Relaxed structures from a DFT study of these cases:
- bulk polar (Pca21) Hf0.5Zr0.5O2; ordered alloy, stress-free
- bulk hcp Ru; stress-free
- a shorted capacitor of polar (Pca21) Hf0.5Zr0.5O2 (111) between Ru(0001) electrodes; 6 cation planes thick, ordered alloy, hcp Ru strained to fit the film, abrupt single-domain model

They can include metastable forms, forms that only their symmetry keeps from distorting, and reference structures, such as a clean host or a free molecule. Many lattices were held, and may come from another functional. Learned potentials proposed many of the starting structures, and made any amorphous part.

A periodic stack of film and electrode (12 Hf, 46 O, 42 Ru and 12 Zr atoms), relaxed in r2SCAN+rVV10 with its third lattice vector free:
112
Lattice="-3.4862 6.227 0 -7.2698 0 0 -2.2283 -0.4502 30.5839" pbc="T T T"
Hf -8.952 3.234 0.14
O -3.531 2.012 0.486
O -9.033 5.406 0.908
O -6.935 2.945 0.954
O -0.641 0.408 1.698
O -4.598 3.775 1.926
O -3.326 0.017 2.062
O -9.134 3.221 2.245
Hf -3.561 2.062 2.722
O -5.475 1.182 2.786
Zr -7.281 2.113 2.861
Zr -8.67 5.293 2.963
Hf -5.168 5.362 3.055
O -6.948 4.129 3.497
O -1.755 1.236 3.798
O -3.219 5.121 3.873
O -4.096 2.546 4.63
O -8.085 5.854 4.961
O -6.832 2.142 5.068
O -5.354 5.347 5.196
O -8.964 3.312 5.698
Hf -7.016 4.164 5.713
Zr -3.501 4.237 5.81
Zr -1.409 1.183 5.891
Hf -5.161 1.27 6
O -6.955 0.023 6.443
O -3.216 1.026 6.829
O -5.218 3.359 6.754
O -7.568 4.65 7.609
O -8.101 1.742 7.905
O -3.042 4.264 8.019
O -5.355 1.241 8.135
Hf -7.02 0.065 8.66
O -5.178 5.427 8.66
Zr -3.495 0.136 8.763
Zr -4.892 3.304 8.854
Hf -8.647 3.384 8.952
O -3.183 2.146 9.406
O -8.702 5.489 9.708
O -6.7 3.123 9.777
O -7.565 0.546 10.566
O -4.333 3.84 10.874
O -3.027 0.172 10.962
O -8.842 3.341 11.073
Hf -3.23 2.174 11.624
O -5.18 1.333 11.662
Zr -6.995 2.269 11.716
Zr -8.382 5.431 11.791
Hf -4.849 5.493 11.911
O -6.683 4.275 12.337
O -8.721 1.392 12.696
O -10.159 5.196 12.685
O -3.764 2.631 13.59
O -4.221 -0.189 13.802
O -6.54 2.367 13.929
O -5.031 5.389 14.02
Hf -6.772 4.409 14.623
Zr -10.525 4.307 14.735
Zr -8.271 1.292 14.785
Hf -4.946 1.39 14.795
O -8.632 3.542 14.809
O -6.642 0.089 15.127
Ru -3.959 3.054 17.135
Ru -8.511 3.926 17.118
Ru -9.176 1.324 17.24
Ru -6.449 2.242 17.246
Ru -5.921 4.895 17.186
Ru -10.536 5.853 17.2
Ru -4.398 0.463 17.252
Ru -10.085 4.272 19.23
Ru -8.633 -0.166 19.271
Ru -5.993 0.724 19.28
Ru -3.408 1.618 19.33
Ru -8.06 2.501 19.266
Ru -5.423 3.404 19.278
Ru -7.467 5.141 19.255
Ru -4.468 0.413 21.37
Ru -9.106 1.314 21.371
Ru -6.503 2.212 21.355
Ru -3.875 3.117 21.36
Ru -8.541 3.992 21.36
Ru -5.919 4.882 21.361
Ru -10.566 5.756 21.356
Ru -8.641 -0.184 23.5
Ru -6.009 0.714 23.488
Ru -3.416 1.608 23.503
Ru -8.053 2.498 23.485
Ru -5.427 3.396 23.503
Ru -10.091 4.262 23.511
Ru -7.458 5.171 23.525
Ru -4.473 0.419 25.64
Ru -9.125 1.318 25.583
Ru -6.502 2.207 25.576
Ru -3.904 3.077 25.637
Ru -8.513 3.975 25.613
Ru -10.553 5.771 25.586
Ru -5.917 4.877 25.667
Ru -8.54 -0.08 27.632
Ru -6.008 0.691 27.608
Ru -8.023 2.494 27.579
Ru -10.064 4.245 27.59
Ru -3.396 1.543 27.654
Ru -5.485 3.373 27.699
Ru -7.54 5.135 27.727
O -10.041 3.998 29.559
O -7.887 0.623 29.746
O -3.319 1.172 29.709
O -5.521 3.737 29.81
O -7.693 4.892 30.107
Zr -7.428 2.734 30.44
Hf -5.765 5.74 30.421
Zr -9.57 5.769 30.474

A periodic stack of film and electrode (12 Hf, 46 O, 42 Ru and 12 Zr atoms), relaxed in r2SCAN+rVV10 with its third lattice vector free:
112
Lattice="-3.4862 6.227 0 -7.2698 0 0 -0.9861 0.1628 30.5558" pbc="T T T"
Hf -8.921 3.2 0.105
O -3.315 1.963 0.536
O -8.851 5.225 0.784
O -7.013 3.02 0.884
O -0.585 0.424 1.696
O -4.573 3.728 1.971
O -6.774 6.226 2.14
O -9.099 3.213 2.297
O -5.443 1.159 2.686
Hf -3.489 2.027 2.779
Zr -7.247 2.105 2.896
Zr -8.61 5.264 2.975
Hf -5.122 5.344 3.09
O -6.889 4.099 3.5
O -1.688 1.205 3.817
O -3.17 5.119 3.871
O -4.059 2.51 4.645
O -8.034 5.834 4.936
O -6.775 2.104 5.053
O -5.306 5.314 5.209
O -8.916 3.285 5.67
Hf -6.972 4.131 5.733
Zr -3.456 4.207 5.835
Zr -1.358 1.156 5.933
Hf -5.116 1.234 6.035
O -10.379 6.218 6.447
O -3.173 0.999 6.829
O -5.187 3.317 6.755
O -7.545 4.632 7.603
O -8.02 1.743 7.887
O -2.993 4.219 7.997
O -5.304 1.205 8.16
O -5.135 5.414 8.583
Hf -10.463 6.249 8.68
Zr -3.464 0.09 8.796
Zr -4.846 3.286 8.875
Hf -8.603 3.36 8.982
O -3.107 2.106 9.395
O -8.687 5.435 9.719
O -6.655 3.135 9.79
O -7.573 0.54 10.544
O -4.207 3.905 10.786
O -2.993 0.078 10.945
O -8.779 3.334 11.117
O -5.135 1.291 11.534
Hf -3.192 2.141 11.593
Zr -6.96 2.195 11.727
Zr -8.314 5.384 11.84
Hf -4.804 5.464 11.963
O -6.542 4.212 12.385
O -1.458 1.329 12.666
O -10.127 5.343 12.759
O -3.884 2.803 13.346
O -7.602 6.035 13.75
O -6.538 2.173 13.869
O -4.973 5.493 14.146
O -8.573 3.53 14.359
Hf -6.679 4.264 14.576
Zr -3.177 4.257 14.704
Zr -8.283 1.299 14.77
Hf -4.837 1.365 14.789
O -6.471 0.112 15.355
O -2.912 1.705 15.436
O -4.992 3.379 15.495
Ru -5.853 0.398 17.41
Ru -3.057 1.376 17.467
Ru -7.787 2.313 17.512
Ru -5.17 3.211 17.519
Ru -7.236 4.915 17.485
Ru -4.588 5.82 17.533
Ru -9.767 4.048 17.564
Ru -7.298 0.778 19.539
Ru -4.691 1.646 19.493
Ru -6.141 6.098 19.537
Ru -2.058 2.534 19.56
Ru -6.728 3.458 19.564
Ru -4.087 4.33 19.561
Ru -8.743 5.227 19.565
Ru -5.745 0.49 21.646
Ru -3.142 1.362 21.643
Ru -7.779 2.259 21.648
Ru -5.157 3.137 21.644
Ru -4.59 5.82 21.644
Ru -9.817 4.035 21.652
Ru -7.197 4.934 21.656
Ru -7.3 0.756 23.783
Ru -4.672 1.652 23.787
Ru -9.345 2.545 23.785
Ru -6.719 3.437 23.775
Ru -4.098 4.337 23.786
Ru -8.765 5.209 23.786
Ru -6.119 6.11 23.798
Ru -7.796 2.258 25.849
Ru -5.172 3.146 25.847
Ru -5.747 0.47 25.887
Ru -3.114 1.366 25.919
Ru -9.818 4.012 25.892
Ru -7.208 4.941 25.863
Ru -4.573 5.829 25.928
Ru -6.761 3.452 27.847
Ru -4.664 1.64 27.891
Ru -4.126 4.279 27.913
Ru -8.741 5.167 27.943
Ru -7.203 0.886 27.977
Ru -9.303 2.53 28.009
Ru -6.222 6.088 28.015
O -4.319 4.313 29.98
O -6.63 1.318 30.072
O -6.404 5.594 30.25
Zr -4.761 0.208 30.461
Zr -6.158 3.31 30.522
Hf -4.411 6.258 30.454
